Relaxed structures from a DFT study of these cases:
- triethylaluminium adsorbed on a full inhibitor layer of (dimethylamino)trimethylsilane (bound by SiMe3(NMe2) → SiC5H14N* + ½ H2; 2.0 per nm²) on bare W(110)
- the reaction AlEt3 → AlEt2* + Et* (AlEt3 = triethylaluminium) at a full inhibitor layer of (dimethylamino)trimethylsilane (bound by SiMe3(NMe2) → SiC5H14N* + ½ H2; 2.0 per nm²) on bare W(110)
- the reaction AlEt3 → C6H14Al* + H* (by C-H scission; AlEt3 = triethylaluminium) at a full inhibitor layer of (dimethylamino)trimethylsilane (bound by SiMe3(NMe2) → SiC5H14N* + ½ H2; 2.0 per nm²) on bare W(110)
- the reaction [C5H14NSi]* + AlEt3 → Et* + [C5H14NSi]AlEt2* (AlEt3 = triethylaluminium) at a full inhibitor layer of (dimethylamino)trimethylsilane (bound by SiMe3(NMe2) → SiC5H14N* + ½ H2; 2.0 per nm²) on bare W(110)
- triethylaluminium adsorbed on a full inhibitor layer of (dimethylamino)trimethylsilane (bound by SiMe3(NMe2) → SiC5H14N* + ½ H2; 2.0 per nm²), less one molecule per cell, on bare W(110)
- the reaction AlEt3 → AlEt2* + Et* (AlEt3 = triethylaluminium) at a full inhibitor layer of (dimethylamino)trimethylsilane (bound by SiMe3(NMe2) → SiC5H14N* + ½ H2; 2.0 per nm²), less one molecule per cell, on bare W(110)

They can include metastable forms and reference structures, such as a clean host or a free molecule. Learned potentials proposed many of the starting structures, and made any amorphous part.

A slab (AlC21H57N3Si3W84), relaxed in r2SCAN+rVV10 with the first 42 atoms held:
169
Lattice="12.9382 0 0 -5.9863 11.47 0 0 0 27.5" pbc="T T F"
W 3.862 0.273 6
W 11.586 0.819 6
W 6.373 1.365 6
W 1.159 1.912 6
W 8.883 2.458 6
W 3.669 3.004 6
W -1.545 3.55 6
W 6.179 4.096 6
W 0.965 4.643 6
W 8.69 5.189 6
W 3.476 5.735 6
W -1.738 6.281 6
W 5.986 6.827 6
W 0.772 7.374 6
W 8.497 7.92 6
W 3.283 8.466 6
W -1.931 9.012 6
W 5.793 9.558 6
W 0.579 10.104 6
W -4.635 10.651 6
W 3.09 11.197 6
W 0 0 8.235
W 7.724 0.546 8.235
W 2.51 1.092 8.235
W 10.235 1.639 8.235
W 5.021 2.185 8.235
W -0.193 2.731 8.235
W 7.531 3.277 8.235
W 2.317 3.823 8.235
W 10.042 4.37 8.235
W 4.828 4.916 8.235
W -0.386 5.462 8.235
W 7.338 6.008 8.235
W 2.124 6.554 8.235
W -3.09 7.101 8.235
W 4.635 7.647 8.235
W -0.579 8.193 8.235
W 7.145 8.739 8.235
W 1.931 9.285 8.235
W -3.283 9.832 8.235
W 4.441 10.378 8.235
W -0.772 10.924 8.235
W 5.805 9.547 10.444
W 3.866 0.269 10.475
W 11.582 0.821 10.467
W 6.367 1.378 10.466
W 1.167 1.917 10.474
W 8.882 2.459 10.488
W 3.672 2.985 10.464
W -1.541 3.554 10.466
W 6.186 4.116 10.473
W 0.956 4.643 10.469
W 8.686 5.183 10.49
W 3.475 5.728 10.461
W -1.744 6.268 10.482
W 5.984 6.831 10.469
W 0.773 7.386 10.484
W 8.49 7.906 10.477
W 3.282 8.472 10.476
W -1.932 9.016 10.469
W 0.582 10.11 10.489
W -4.623 10.668 10.477
W 3.07 11.185 10.472
W 0.024 0.03 12.611
W 10.266 1.646 12.614
W 5.056 2.177 12.599
W 2.305 3.87 12.61
W 4.793 4.925 12.607
W 2.134 6.589 12.618
W -3.104 7.082 12.623
W 4.601 7.67 12.604
W -0.589 8.182 12.626
W 7.135 8.771 12.606
W -3.275 9.822 12.617
W 4.439 10.356 12.616
W -0.751 10.919 12.623
W 7.761 0.507 12.671
W -0.196 2.704 12.659
W 7.551 3.26 12.663
W 9.988 4.376 12.732
W -0.398 5.455 12.657
W 7.307 6.059 12.744
W 2.501 1.093 12.767
W 1.888 9.235 12.817
C 9.402 0.263 14.31
C 0.712 3.714 14.428
H 1.786 4.15 14.535
H 4.222 10.894 14.5
C 8.928 3.774 14.646
H 7.883 3.305 14.705
H 9.958 1.117 14.775
H 0.161 4.538 14.937
N 2.466 1.356 15.141
H 4.553 1.663 15.144
H 5.089 5.831 15.149
N 7.19 6.087 15.143
H 9.509 3.015 15.187
H -2.716 7.213 15.211
N 1.927 9.314 15.199
H 6.208 7.95 15.311
H 7.977 8.053 15.316
H 12.297 0.287 15.376
H 3.615 3.141 15.354
H 6.008 4.332 15.393
H 2.657 7.346 15.425
H 3.912 8.591 15.435
H -0.183 9.559 15.366
H 5.946 0.319 15.54
H 0.393 7.896 15.504
H -4.328 10.885 15.459
H -2.566 10.984 15.525
C 3.663 2.087 15.624
Si 0.945 2.254 15.588
C 5.974 5.395 15.639
C 7.125 7.47 15.672
Si 2.325 11.032 15.672
C 2.493 0.025 15.804
Si 8.681 5.245 15.753
C 2.904 8.353 15.777
C 0.609 8.934 15.776
C -2.878 6.477 16.008
C -0.418 1.082 16.092
H -1.933 5.933 16.11
C 6.788 0.489 16.206
H 6.999 1.562 16.188
H 11.608 1.674 16.22
H 3.775 1.979 16.71
H 5.866 5.518 16.724
H 7.112 7.471 16.772
H 2.459 0.131 16.898
H -3.054 7.026 16.94
H 2.866 8.367 16.873
H 0.626 9.016 16.871
H -0.176 0.634 17.062
H 2.048 3.91 17.121
H 4.376 10.522 17.054
H 6.514 0.207 17.228
C 3.398 10.979 17.216
C 1.34 3.088 17.263
H 0.415 6.114 17.316
H 9.551 0.539 17.546
H 7.58 3.81 17.514
C 8.328 4.605 17.491
H 0.382 3.473 17.629
H 9.258 4.193 17.897
H 1.736 2.355 17.973
H 2.905 10.455 18.04
H 8.006 5.393 18.178
H -0.621 7.211 18.215
H 4.539 3.427 18.344
H 3.397 5.687 18.252
C 0.252 6.557 18.306
H 1.118 7.197 18.501
H 5.59 4.654 19.036
C 4.628 4.148 19.163
H -0.81 4.897 19.215
C 3.44 5.118 19.192
C 0.098 5.488 19.393
H -0.065 1.67 19.574
Al 1.675 4.318 19.575
H 3.617 5.883 19.963
H 4.693 3.566 20.086
H 2.346 1.977 20.388
H -0.081 5.979 20.36
C 0.185 1.974 20.596
C 1.547 2.678 20.661
H -0.621 2.631 20.93
H 0.143 1.071 21.212
H 1.764 2.945 21.705

A slab (AlC21H57N3Si3W84), relaxed in r2SCAN+rVV10 with the first 42 atoms held:
169
Lattice="12.9382 0 0 -5.9863 11.47 0 0 0 27.5" pbc="T T F"
W 3.862 0.273 6
W 11.586 0.819 6
W 6.373 1.365 6
W 1.159 1.912 6
W 8.883 2.458 6
W 3.669 3.004 6
W -1.545 3.55 6
W 6.179 4.096 6
W 0.965 4.643 6
W 8.69 5.189 6
W 3.476 5.735 6
W -1.738 6.281 6
W 5.986 6.827 6
W 0.772 7.374 6
W 8.497 7.92 6
W 3.283 8.466 6
W -1.931 9.012 6
W 5.793 9.558 6
W 0.579 10.104 6
W -4.635 10.651 6
W 3.09 11.197 6
W 0 0 8.235
W 7.724 0.546 8.235
W 2.51 1.092 8.235
W 10.235 1.639 8.235
W 5.021 2.185 8.235
W -0.193 2.731 8.235
W 7.531 3.277 8.235
W 2.317 3.823 8.235
W 10.042 4.37 8.235
W 4.828 4.916 8.235
W -0.386 5.462 8.235
W 7.338 6.008 8.235
W 2.124 6.554 8.235
W -3.09 7.101 8.235
W 4.635 7.647 8.235
W -0.579 8.193 8.235
W 7.145 8.739 8.235
W 1.931 9.285 8.235
W -3.283 9.832 8.235
W 4.441 10.378 8.235
W -0.772 10.924 8.235
W 5.805 9.547 10.444
W 3.867 0.269 10.475
W 11.583 0.821 10.468
W 6.368 1.378 10.465
W 1.168 1.917 10.475
W 8.882 2.459 10.488
W 3.671 2.985 10.465
W -1.54 3.553 10.466
W 6.186 4.115 10.473
W 0.956 4.643 10.47
W 8.686 5.183 10.488
W 3.475 5.728 10.46
W -1.745 6.267 10.481
W 5.984 6.831 10.468
W 0.773 7.385 10.483
W 8.49 7.906 10.477
W 3.282 8.472 10.476
W -1.932 9.015 10.468
W 0.582 10.11 10.488
W -4.623 10.669 10.478
W 3.071 11.185 10.473
W 0.024 0.03 12.612
W 10.265 1.646 12.616
W 5.057 2.178 12.599
W 2.306 3.87 12.611
W 4.792 4.927 12.607
W 2.133 6.589 12.618
W -3.104 7.082 12.624
W 4.6 7.672 12.603
W -0.588 8.178 12.622
W 7.135 8.772 12.606
W -3.275 9.823 12.616
W 4.437 10.355 12.619
W -0.751 10.92 12.622
W 7.759 0.51 12.672
W -0.194 2.703 12.661
W 7.553 3.26 12.665
W 9.99 4.376 12.73
W -0.395 5.452 12.659
W 7.304 6.059 12.739
W 2.503 1.093 12.77
W 1.884 9.237 12.811
C 9.398 0.259 14.311
C 0.716 3.711 14.435
H 1.793 4.135 14.543
H 4.226 10.893 14.498
C 8.934 3.794 14.649
H 7.89 3.326 14.712
H 9.948 1.118 14.778
H 0.171 4.537 14.947
N 2.471 1.363 15.149
H 5.086 5.791 15.141
N 7.18 6.092 15.13
H -2.79 7.304 15.145
H 4.555 1.693 15.15
H 9.517 3.04 15.194
N 1.878 9.317 15.192
H 6.147 7.925 15.317
H 7.911 8.082 15.285
H -0.219 9.672 15.343
H 12.31 0.265 15.362
H 3.603 3.16 15.361
H 6.037 4.312 15.391
H 2.507 7.314 15.413
H 0.264 7.976 15.426
H 3.821 8.496 15.462
H -4.3 10.883 15.464
H 5.997 0.426 15.584
C 3.66 2.106 15.633
Si 0.94 2.243 15.588
C 5.982 5.375 15.631
H -2.541 11.007 15.552
Si 8.691 5.284 15.734
C 7.085 7.473 15.658
C 0.533 8.991 15.738
Si 2.337 11.016 15.68
C 2.508 0.035 15.817
C 2.795 8.305 15.78
C -2.897 6.557 15.944
H -1.93 6.055 16.02
C -0.417 1.061 16.081
H 11.603 1.645 16.2
C 6.844 0.517 16.259
H 7.113 1.577 16.299
H 3.773 2 16.72
H 5.873 5.505 16.714
H 7.094 7.475 16.758
H 0.539 9.031 16.835
H 2.457 0.146 16.91
H -3.067 7.104 16.879
H 2.734 8.309 16.876
H 4.398 10.415 17.004
H -0.18 0.612 17.052
H 2.071 3.857 17.1
H 0.324 6.36 17.201
C 3.44 10.901 17.198
H 6.551 0.197 17.265
C 1.316 3.079 17.268
H 9.637 0.449 17.543
H 7.641 3.861 17.536
C 8.375 4.669 17.488
H 0.36 3.513 17.581
H 3.547 5.828 17.571
H 9.318 4.281 17.888
H 1.66 2.38 18.033
H 2.949 10.378 18.023
H 8.048 5.463 18.166
H -0.833 5.557 18.233
C 0.106 6.126 18.253
H 4.408 3.615 18.444
C 3.429 5.561 18.631
H -0.913 8.051 18.599
H 5.516 4.895 18.915
C 4.491 4.531 19.038
Al 1.562 5.024 18.998
C -0.122 7.43 19.033
H 0.784 8.045 19.066
H 3.611 6.503 19.171
H -0.425 2.636 19.749
H 4.382 4.236 20.085
H -0.406 7.233 20.07
H 1.919 3.082 20.64
C -0.239 3.299 20.6
C 1.177 3.887 20.56
H -1 4.084 20.558
H -0.431 2.713 21.503
H 1.339 4.496 21.462

A slab (AlC21H57N3Si3W84), relaxed in r2SCAN+rVV10 with the first 42 atoms held:
169
Lattice="12.9382 0 0 -5.9863 11.47 0 0 0 27.5" pbc="T T F"
W 3.862 0.273 6
W 11.586 0.819 6
W 6.373 1.365 6
W 1.159 1.912 6
W 8.883 2.458 6
W 3.669 3.004 6
W -1.545 3.55 6
W 6.179 4.096 6
W 0.965 4.643 6
W 8.69 5.189 6
W 3.476 5.735 6
W -1.738 6.281 6
W 5.986 6.827 6
W 0.772 7.374 6
W 8.497 7.92 6
W 3.283 8.466 6
W -1.931 9.012 6
W 5.793 9.558 6
W 0.579 10.104 6
W -4.635 10.651 6
W 3.09 11.197 6
W 0 0 8.235
W 7.724 0.546 8.235
W 2.51 1.092 8.235
W 10.235 1.639 8.235
W 5.021 2.185 8.235
W -0.193 2.731 8.235
W 7.531 3.277 8.235
W 2.317 3.823 8.235
W 10.042 4.37 8.235
W 4.828 4.916 8.235
W -0.386 5.462 8.235
W 7.338 6.008 8.235
W 2.124 6.554 8.235
W -3.09 7.101 8.235
W 4.635 7.647 8.235
W -0.579 8.193 8.235
W 7.145 8.739 8.235
W 1.931 9.285 8.235
W -3.283 9.832 8.235
W 4.441 10.378 8.235
W -0.772 10.924 8.235
W 3.866 0.275 10.455
W 11.593 0.826 10.474
W 6.37 1.372 10.465
W 1.163 1.915 10.473
W 8.882 2.462 10.488
W 3.668 2.99 10.477
W -1.546 3.559 10.452
W 6.178 4.11 10.475
W 0.969 4.636 10.487
W 8.681 5.187 10.48
W 3.463 5.717 10.479
W -1.753 6.28 10.473
W 5.975 6.825 10.464
W 0.771 7.369 10.491
W 8.485 7.911 10.467
W 3.282 8.46 10.467
W -1.931 9.022 10.469
W 5.797 9.557 10.452
W 0.59 10.104 10.476
W -4.629 10.665 10.472
W 3.085 11.198 10.477
W 0.02 0.008 12.624
W 10.312 1.672 12.612
W 5.096 2.159 12.614
W 4.796 4.89 12.619
W -0.441 5.512 12.637
W -3.122 7.109 12.623
W 4.594 7.672 12.576
W 7.116 8.775 12.601
W 1.9 9.27 12.649
W -3.289 9.806 12.6
W -0.689 10.908 12.613
W 7.824 0.577 12.727
W 2.567 1.05 12.696
W -0.165 2.712 12.692
W 7.566 3.264 12.659
W 2.298 3.824 12.668
W 10.011 4.407 12.724
W 7.276 6.06 12.698
W 2.128 6.526 12.748
W -0.579 8.204 12.718
W 4.392 10.366 12.653
C 9.43 0.428 14.412
C 0.128 9.507 14.436
H -0.156 10.639 14.478
H 10.229 1.249 14.567
C 0.886 3.157 14.614
C 8.915 3.908 14.642
H 1.246 9.634 14.638
H 4.093 10.947 14.558
H 7.937 3.316 14.701
H 1.884 3.695 14.733
H 3.18 6.986 14.683
H 6.77 11.033 14.839
H 4.935 5.444 14.935
Al 0.501 6.322 14.989
H -3.431 7.577 15.042
N 2.701 0.963 15.079
H 4.753 1.443 15.082
H 0.209 3.852 15.121
N 6.97 6.014 15.059
H 9.574 3.213 15.17
H 6.07 4.091 15.21
H -3.883 10.396 15.155
H -2.135 10.69 15.229
H 5.662 7.656 15.253
H 7.379 8.094 15.251
H 3.685 2.82 15.42
C 5.862 5.13 15.46
C 2.378 6.933 15.465
C 3.835 1.756 15.602
C 6.654 7.352 15.601
C -3.104 11.051 15.565
C -0.107 0.269 15.695
Si 1.14 1.648 15.65
Si 8.525 5.369 15.716
H -1.434 8.602 15.685
H 11.839 0.688 15.843
H -2.246 6.538 15.833
H 2.308 7.984 15.77
C -0.428 9.006 15.783
C -3.288 6.84 15.851
H 4.768 9.759 15.928
H 6.901 1.982 16.016
H 6.324 0.332 16.125
Si 8.808 0.431 16.225
H 0.219 8.243 16.222
H 3.037 5.027 16.319
C 7.067 1.026 16.515
H -1.14 4.964 16.5
H 5.653 5.219 16.533
H -0.459 9.804 16.537
C 2.919 6.075 16.615
H 7.064 11.095 16.556
H 3.977 1.579 16.677
C -0.243 5.559 16.714
H 6.651 7.345 16.702
H -3.138 11.003 16.664
H 10.423 2.341 16.801
H -3.487 7.369 16.79
N 2.915 10.259 16.817
C 4.225 9.629 16.867
H 0.522 4.817 16.974
H 3.896 6.422 16.967
H 4.108 8.553 17.027
C 9.932 1.508 17.308
C 1.332 2.135 17.46
H 7.644 3.872 17.538
C 8.235 4.789 17.484
H 2.249 6.089 17.477
H 6.888 1.165 17.585
H 2.01 2.978 17.606
H 4.851 10.018 17.688
H 10.718 0.901 17.766
H 0.354 2.435 17.848
H -1.286 7.158 17.792
H 9.207 4.579 17.942
C -0.482 6.436 17.946
C 2.164 9.919 18.016
H 1.161 10.34 17.987
H 1.683 1.304 18.08
H 9.34 1.934 18.123
H 7.747 5.55 18.1
H 2.069 8.83 18.095
H 0.408 7.013 18.214
H -0.749 5.84 18.826
H 2.658 10.27 18.939

A slab (AlC21H57N3Si3W84), relaxed in r2SCAN+rVV10 with the first 42 atoms held:
169
Lattice="12.9382 0 0 -5.9863 11.47 0 0 0 27.5" pbc="T T F"
W 3.862 0.273 6
W 11.586 0.819 6
W 6.373 1.365 6
W 1.159 1.912 6
W 8.883 2.458 6
W 3.669 3.004 6
W -1.545 3.55 6
W 6.179 4.096 6
W 0.965 4.643 6
W 8.69 5.189 6
W 3.476 5.735 6
W -1.738 6.281 6
W 5.986 6.827 6
W 0.772 7.374 6
W 8.497 7.92 6
W 3.283 8.466 6
W -1.931 9.012 6
W 5.793 9.558 6
W 0.579 10.104 6
W -4.635 10.651 6
W 3.09 11.197 6
W 0 0 8.235
W 7.724 0.546 8.235
W 2.51 1.092 8.235
W 10.235 1.639 8.235
W 5.021 2.185 8.235
W -0.193 2.731 8.235
W 7.531 3.277 8.235
W 2.317 3.823 8.235
W 10.042 4.37 8.235
W 4.828 4.916 8.235
W -0.386 5.462 8.235
W 7.338 6.008 8.235
W 2.124 6.554 8.235
W -3.09 7.101 8.235
W 4.635 7.647 8.235
W -0.579 8.193 8.235
W 7.145 8.739 8.235
W 1.931 9.285 8.235
W -3.283 9.832 8.235
W 4.441 10.378 8.235
W -0.772 10.924 8.235
W -1.544 3.555 10.45
W 5.799 9.555 10.443
W 3.874 0.27 10.466
W 11.59 0.82 10.472
W 6.376 1.371 10.465
W 1.167 1.919 10.468
W 8.883 2.459 10.488
W 3.67 2.987 10.469
W 6.184 4.104 10.463
W 0.973 4.656 10.49
W 8.684 5.188 10.481
W 3.467 5.719 10.471
W -1.743 6.281 10.493
W 5.975 6.827 10.472
W 0.761 7.356 10.494
W 8.486 7.908 10.471
W 3.269 8.449 10.492
W -1.941 9.01 10.47
W 0.583 10.101 10.483
W -4.626 10.668 10.473
W 3.084 11.203 10.469
W 0.022 0.024 12.618
W 10.302 1.668 12.609
W 5.084 2.173 12.607
W 7.56 3.252 12.646
W 2.277 3.855 12.632
W 4.793 4.87 12.606
W -0.44 5.506 12.645
W -3.15 7.106 12.645
W 4.624 7.697 12.599
W 7.122 8.769 12.601
W 1.932 9.261 12.615
W -3.294 9.831 12.603
W 4.421 10.371 12.646
W -0.722 10.921 12.589
W 7.801 0.519 12.729
W 2.546 1.068 12.708
W -0.181 2.716 12.663
W 10.003 4.397 12.711
W 7.293 6.046 12.701
W -0.609 8.196 12.735
W 2.112 6.605 12.959
H 3.97 6.243 13.632
C 9.44 0.392 14.388
C 0.844 3.345 14.534
H -0.859 9.466 14.534
H 10.219 1.226 14.567
C 8.954 3.85 14.621
H 1.856 3.865 14.647
H 4.124 10.929 14.551
H 7.972 3.269 14.684
H 4.714 1.574 15.045
H 0.206 4.088 15.017
H 5.019 5.184 14.987
C 2.259 7.117 15.005
H -3.288 7.538 14.981
H 6.747 11.209 14.95
N 2.652 1.137 15.055
H 9.608 3.146 15.14
N 7.006 5.93 15.077
Al 0.202 6.902 15.068
H -3.933 10.569 15.184
H 6.241 3.963 15.349
H 5.683 7.566 15.252
H 7.393 8.009 15.267
H 2.252 8.171 15.316
C -0.291 8.889 15.323
H -2.187 10.876 15.286
H 3.674 2.981 15.354
H 0.684 9.383 15.365
C 5.956 4.997 15.529
Si 1.097 1.862 15.625
C 3.802 1.919 15.558
C 6.67 7.265 15.614
C -3.168 11.24 15.588
Si 8.591 5.324 15.689
H 6.303 0.173 15.84
C -0.142 0.478 15.771
C -3.272 6.825 15.825
H 11.802 0.903 15.887
H 6.831 1.843 15.932
H 3.018 5.249 15.856
H 4.852 9.783 15.939
H -2.236 6.556 16.009
C 2.985 6.32 16.077
Si 8.75 0.34 16.175
H 4.018 6.65 16.211
C 6.973 0.852 16.368
H -1.004 4.951 16.362
H 3.944 1.759 16.635
H 5.738 5.142 16.595
C -0.213 5.662 16.637
H -2.087 8.86 16.582
C -1.035 9.133 16.642
H 0.699 5.058 16.669
H 6.656 7.258 16.715
H -3.629 7.391 16.694
N 2.933 10.172 16.744
H -3.219 11.232 16.687
H -5.906 11.368 16.674
C 4.272 9.615 16.85
H 10.172 2.357 16.884
H -0.989 10.185 16.94
H 4.205 8.535 16.997
H 2.501 6.429 17.057
C 9.772 1.443 17.325
H 6.69 0.899 17.424
C 1.333 2.429 17.405
H 2.025 3.268 17.502
C 8.371 4.762 17.474
H -0.596 8.555 17.452
H 7.787 3.845 17.566
H 10.615 0.884 17.739
H 4.837 10.029 17.702
H 0.366 2.765 17.793
H 1.13 10.172 17.83
H 9.359 4.565 17.904
H 2.015 8.647 17.854
C 2.126 9.739 17.872
H 1.68 1.619 18.054
H 7.904 5.533 18.094
C -0.473 6.148 18.066
H 9.142 1.745 18.167
H -1.424 6.677 18.163
H 0.31 6.829 18.415
H -0.499 5.311 18.774
H 2.579 10.008 18.841

A slab (AlC21H57N3Si3W84), relaxed in r2SCAN+rVV10 with the first 42 atoms held:
169
Lattice="12.9382 0 0 -5.9863 11.47 0 0 0 27.5" pbc="T T F"
W 3.862 0.273 6
W 11.586 0.819 6
W 6.373 1.365 6
W 1.159 1.912 6
W 8.883 2.458 6
W 3.669 3.004 6
W -1.545 3.55 6
W 6.179 4.096 6
W 0.965 4.643 6
W 8.69 5.189 6
W 3.476 5.735 6
W -1.738 6.281 6
W 5.986 6.827 6
W 0.772 7.374 6
W 8.497 7.92 6
W 3.283 8.466 6
W -1.931 9.012 6
W 5.793 9.558 6
W 0.579 10.104 6
W -4.635 10.651 6
W 3.09 11.197 6
W 0 0 8.235
W 7.724 0.546 8.235
W 2.51 1.092 8.235
W 10.235 1.639 8.235
W 5.021 2.185 8.235
W -0.193 2.731 8.235
W 7.531 3.277 8.235
W 2.317 3.823 8.235
W 10.042 4.37 8.235
W 4.828 4.916 8.235
W -0.386 5.462 8.235
W 7.338 6.008 8.235
W 2.124 6.554 8.235
W -3.09 7.101 8.235
W 4.635 7.647 8.235
W -0.579 8.193 8.235
W 7.145 8.739 8.235
W 1.931 9.285 8.235
W -3.283 9.832 8.235
W 4.441 10.378 8.235
W -0.772 10.924 8.235
W 3.681 2.995 10.45
W 3.86 0.267 10.468
W 11.586 0.825 10.499
W 6.376 1.368 10.464
W 1.161 1.925 10.481
W 8.895 2.473 10.478
W -1.54 3.55 10.496
W 6.181 4.12 10.473
W 0.961 4.638 10.471
W 8.686 5.181 10.491
W 3.474 5.732 10.464
W -1.753 6.267 10.464
W 5.986 6.833 10.465
W 0.771 7.381 10.487
W 8.494 7.912 10.474
W 3.287 8.475 10.474
W -1.925 9.016 10.471
W 5.8 9.554 10.451
W 0.585 10.102 10.457
W -4.63 10.659 10.477
W 3.081 11.184 10.48
W 0.052 0.012 12.624
W 7.652 0.546 12.586
W 5.034 2.23 12.604
W 7.53 3.257 12.644
W 2.318 3.826 12.64
W 4.802 4.936 12.613
W 2.156 6.605 12.6
W -3.075 7.076 12.61
W 4.624 7.687 12.595
W -0.567 8.164 12.612
W 7.144 8.779 12.607
W -0.796 10.944 12.642
W 2.541 1.083 12.665
W 10.28 1.604 12.665
W -0.17 2.717 12.732
W 9.989 4.361 12.748
W -0.391 5.437 12.664
W 7.311 6.077 12.731
W -3.263 9.809 12.676
W 4.425 10.38 12.69
W 1.928 9.308 12.782
C 0.66 4.05 14.402
C -2.446 10.957 14.449
H 1.802 4.272 14.533
H 0.28 5.16 14.53
H 7.718 3.392 14.641
C 8.816 3.75 14.622
H -1.338 11.242 14.572
C 4.332 11.461 14.636
H 3.07 0.498 14.653
H 10.006 1.079 14.697
H 5.047 5.894 15.094
N 7.148 6.101 15.145
H 9.265 2.911 15.161
H 2.29 7.107 15.184
H -2.844 7.178 15.238
N 2.095 9.213 15.182
H 5.303 11.412 15.152
H 3.826 7.99 15.284
H 6.213 7.985 15.312
H 7.977 8.042 15.321
H 7.142 0.911 15.42
H 2.99 2.333 15.373
H 5.917 4.375 15.372
H 0.244 8.25 15.449
H 0.163 10.016 15.502
C 5.909 5.441 15.611
C 2.788 7.985 15.623
H -2.199 9.164 15.634
Si 8.599 5.21 15.745
C 7.114 7.479 15.678
C -2.729 10.113 15.704
Si 3.018 10.704 15.732
C 0.753 9.156 15.804
H -3.794 9.894 15.804
H 1.156 0.597 15.852
H -1.993 5.873 16.003
C -2.939 6.416 16.019
H 11.377 1.869 16.097
Si 0.274 3.495 16.102
H 10.826 3.526 16.086
C 7.749 0.527 16.248
C 2.896 2.628 16.423
C -1.391 2.85 16.541
H 3.151 3.687 16.484
H -2.391 10.621 16.619
H 8.305 1.372 16.668
H 5.781 5.579 16.692
H 2.762 7.891 16.719
H -0.108 5.755 16.759
H 7.099 7.477 16.78
C 1.164 0.957 16.887
N 1.504 2.404 16.916
H 0.826 9.115 16.903
H 7.074 0.152 17.022
H 3.597 2.057 17.037
H -3.049 6.922 16.986
H 4.769 9.537 17.106
H 1.551 5.504 17.196
H 0.179 0.8 17.324
C 0.56 5.045 17.264
C 3.921 10.196 17.312
H 1.907 0.4 17.46
H 7.439 3.789 17.474
C 8.195 4.578 17.483
H 11.368 2.807 17.617
H 4.317 11.107 17.772
H 9.1 4.154 17.93
H 4.616 4.223 18.142
H 7.85 5.375 18.148
H 3.625 5.674 18.115
H 3.281 9.706 18.051
H 0.186 5.134 18.302
Al 1.347 3.324 18.627
C 4.016 4.886 18.767
H -0.619 1.832 19.41
C 2.908 4.12 19.491
H -1.648 4.152 19.509
H 4.705 5.369 19.466
C -0.058 2.674 19.828
H 3.356 3.314 20.09
H 2.447 4.775 20.248
C -1.036 3.752 20.323
H 0.471 2.258 20.696
H -0.512 4.6 20.775
H -1.726 3.367 21.078
